Relaxed structures from a DFT study of gaseous SbCl; name: antimony monochloride

They can include metastable forms and fragments. An ion may have rearranged or come apart. Learned potentials proposed many of the starting structures.

The neutral form of SbCl (1 Cl and 1 Sb atoms, triplet), relaxed in ωB97X-D3(BJ):
2
pbc="F F F"
Sb -0.736 0.264 0.861
Cl 0.736 -0.264 -0.861

The cation of SbCl (1 Cl and 1 Sb atoms, charge +1, doublet), relaxed in ωB97X-D3(BJ):
2
pbc="F F F"
Sb -0.677 0.267 0.839
Cl 0.677 -0.267 -0.839

The anion of SbCl (1 Cl and 1 Sb atoms, charge -1, doublet), relaxed in ωB97X-D3(BJ):
2
pbc="F F F"
Sb -0.794 0.303 0.891
Cl 0.794 -0.303 -0.891
